Relaxed structures from a DFT study of C on N's site at the coherent twin boundary through the cations on (111) in TiN (Fm-3m)

They can include metastable forms and reference structures, such as a clean host or a free molecule. Learned potentials proposed many of the starting structures, and made any amorphous part.

A guest at one site (CN125Ti126), relaxed in r2SCAN:
252
Lattice="8.9782 0 0 -4.4891 7.7754 0 0 0 34.3876" pbc="T T T"
Ti 1.483 0.856 1.141
Ti 7.496 0.856 1.141
Ti 4.489 6.063 1.141
Ti 4.489 0.87 1.159
Ti 0 3.46 1.156
Ti 2.998 3.453 1.159
Ti 5.981 3.453 1.159
Ti -1.493 6.046 1.156
Ti 1.493 6.046 1.156
N 0 1.732 2.377
N 2.996 1.73 2.374
N 5.982 1.73 2.374
N -1.496 4.32 2.37
N 1.496 4.32 2.37
N 4.489 4.316 2.374
N -2.989 6.909 2.377
N 0 6.911 2.37
N 2.989 6.909 2.377
Ti 0 0 3.59
Ti 2.998 0.004 3.584
Ti 5.98 0.004 3.584
Ti 1.503 2.595 3.584
Ti 4.489 2.592 3.604
Ti 7.475 2.595 3.584
Ti 0 5.184 3.587
Ti 2.993 5.177 3.584
Ti 5.985 5.177 3.584
N 1.495 0.863 4.823
N 4.489 0.861 4.826
N 7.483 0.863 4.823
N 0 3.454 4.823
N 2.99 3.457 4.826
N 5.988 3.457 4.826
N -1.498 6.048 4.823
N 1.498 6.048 4.823
N 4.489 6.049 4.823
Ti 0 1.729 6.046
Ti 2.993 1.728 6.039
Ti 5.985 1.728 6.039
Ti -1.498 4.319 6.045
Ti 1.498 4.319 6.045
Ti 4.489 4.319 6.039
Ti -2.992 6.911 6.046
Ti 0 6.913 6.045
Ti 2.992 6.911 6.046
N 0 0 7.231
N 2.993 0 7.233
N 5.986 0 7.233
N -1.496 2.591 7.233
N 1.496 2.591 7.233
N 4.489 2.592 7.232
N -2.993 5.184 7.233
N 0 5.184 7.232
N 2.993 5.184 7.233
Ti 1.496 0.864 8.526
Ti 4.489 0.864 8.527
Ti 7.482 0.864 8.526
Ti 0 3.456 8.527
Ti 2.993 3.456 8.527
Ti 5.985 3.456 8.527
Ti -1.497 6.048 8.527
Ti 1.497 6.048 8.527
Ti 4.489 6.047 8.526
N 0 0 9.82
N 2.993 -0.001 9.821
N 5.985 -0.001 9.821
N -1.496 2.592 9.821
N 1.496 2.592 9.821
N 4.489 2.592 9.82
N -2.992 5.184 9.821
N 0 5.184 9.821
N 2.992 5.184 9.821
Ti 0 1.728 11.009
Ti 2.993 1.728 11.008
Ti 5.985 1.728 11.008
Ti -1.496 4.32 11.009
Ti 1.496 4.32 11.009
Ti 4.489 4.32 11.008
Ti -2.993 6.911 11.009
Ti 0 6.912 11.009
Ti 2.993 6.911 11.009
N 1.497 0.864 12.229
N 4.489 0.864 12.229
N 7.482 0.864 12.229
N 0 3.456 12.229
N 2.993 3.456 12.229
N 5.985 3.456 12.229
N -1.496 6.048 12.229
N 1.496 6.048 12.229
N 4.489 6.047 12.229
Ti 0 0 13.467
Ti 2.992 0 13.467
Ti 5.986 0 13.467
Ti -1.496 2.592 13.467
Ti 1.496 2.592 13.467
Ti 4.489 2.592 13.467
Ti -2.993 5.184 13.467
Ti 0 5.184 13.467
Ti 2.993 5.184 13.467
N 0 1.728 14.681
N 2.993 1.728 14.681
N 5.985 1.728 14.681
N -1.496 4.32 14.681
N 1.496 4.32 14.681
N 4.489 4.32 14.681
N -2.993 6.911 14.681
N 0 6.912 14.681
N 2.993 6.911 14.681
Ti 1.496 0.864 15.896
Ti 4.489 0.864 15.896
Ti 7.482 0.864 15.896
Ti 0 3.456 15.896
Ti 2.993 3.456 15.896
Ti 5.985 3.456 15.896
Ti -1.496 6.047 15.896
Ti 1.496 6.047 15.896
Ti 4.489 6.047 15.896
N 0 0 17.121
N 2.993 0 17.121
N 5.986 0 17.121
N -1.496 2.592 17.121
N 1.496 2.592 17.121
N 4.489 2.592 17.121
N -2.993 5.184 17.121
N 0 5.184 17.121
N 2.993 5.184 17.121
Ti 0 1.728 18.346
Ti 2.993 1.728 18.346
Ti 5.985 1.728 18.346
Ti -1.496 4.32 18.346
Ti 1.496 4.32 18.346
Ti 4.489 4.319 18.346
Ti -2.993 6.911 18.346
Ti 0 6.911 18.346
Ti 2.993 6.911 18.346
N 1.496 0.864 19.562
N 4.489 0.864 19.562
N 7.482 0.864 19.562
N 0 3.456 19.562
N 2.993 3.456 19.562
N 5.986 3.456 19.562
N -1.496 6.048 19.562
N 1.496 6.048 19.562
N 4.489 6.048 19.562
Ti 0 0 20.775
Ti 2.992 0 20.775
Ti 5.986 0 20.775
Ti -1.496 2.591 20.775
Ti 1.496 2.591 20.775
Ti 4.489 2.592 20.775
Ti -2.993 5.184 20.775
Ti 0 5.184 20.775
Ti 2.993 5.184 20.775
N 0 1.728 22.014
N 2.993 1.728 22.013
N 5.986 1.728 22.013
N -1.496 4.32 22.013
N 1.496 4.32 22.013
N 4.489 4.32 22.013
N -2.993 6.911 22.014
N 0 6.911 22.013
N 2.993 6.911 22.014
Ti 1.496 0.864 23.234
Ti 4.489 0.864 23.233
Ti 7.482 0.864 23.234
Ti 0 3.456 23.234
Ti 2.993 3.456 23.233
Ti 5.986 3.456 23.233
Ti -1.496 6.047 23.234
Ti 1.496 6.047 23.234
Ti 4.489 6.047 23.234
N 0 0 24.422
N 2.993 0.001 24.421
N 5.985 0.001 24.421
N -1.497 2.592 24.421
N 1.497 2.592 24.421
N 4.489 2.592 24.422
N -2.993 5.183 24.421
N 0 5.184 24.422
N 2.993 5.183 24.421
Ti 0 1.728 25.716
Ti 2.993 1.728 25.715
Ti 5.986 1.728 25.715
Ti -1.496 4.32 25.715
Ti 1.496 4.32 25.715
Ti 4.489 4.32 25.715
Ti -2.993 6.911 25.716
Ti 0 6.911 25.715
Ti 2.993 6.911 25.716
N 0 0 27.011
N 2.993 0 27.009
N 5.986 0 27.009
N -1.496 2.592 27.009
N 1.496 2.592 27.009
N 4.489 2.592 27.01
N -2.993 5.184 27.009
N 0 5.184 27.01
N 2.993 5.184 27.009
Ti 1.498 0.865 28.196
Ti 4.489 0.862 28.197
Ti 7.481 0.865 28.196
Ti 0 3.456 28.203
Ti 2.991 3.457 28.197
Ti 5.987 3.457 28.197
Ti -1.496 6.047 28.203
Ti 1.496 6.047 28.203
Ti 4.489 6.046 28.196
N 0 1.727 29.419
N 2.991 1.727 29.419
N 5.987 1.727 29.419
N -1.499 4.318 29.416
N 1.499 4.318 29.416
N 4.489 4.321 29.419
N -2.994 6.912 29.419
N 0 6.915 29.416
N 2.994 6.912 29.419
Ti 0 5.184 30.639
Ti 0 0 30.652
Ti -1.496 2.599 30.658
Ti 1.496 2.599 30.658
Ti 4.489 2.592 30.655
Ti -2.986 5.181 30.658
Ti 2.986 5.181 30.658
Ti -1.491 7.771 30.658
Ti 1.491 7.771 30.658
N 1.5 0.866 31.866
N 4.489 0.865 31.872
N 7.478 0.866 31.866
N 0 3.459 31.868
N 2.993 3.455 31.872
N 5.985 3.455 31.872
N -1.493 6.046 31.868
N 1.493 6.046 31.868
N 4.489 6.044 31.866
Ti 0 1.712 33.101
Ti 2.996 1.73 33.087
Ti 5.982 1.73 33.087
Ti -1.491 4.323 33.083
Ti 1.491 4.323 33.083
Ti 4.489 4.316 33.087
Ti -3.007 6.919 33.101
Ti 0 6.906 33.083
Ti 3.007 6.919 33.101
C 0 0 34.315
N 3.001 0 34.315
N 5.977 0 34.315
N -1.501 2.599 34.315
N 1.501 2.599 34.315
N 4.489 2.592 34.315
N -2.989 5.176 34.315
N 0 5.184 34.315
N 2.989 5.176 34.315
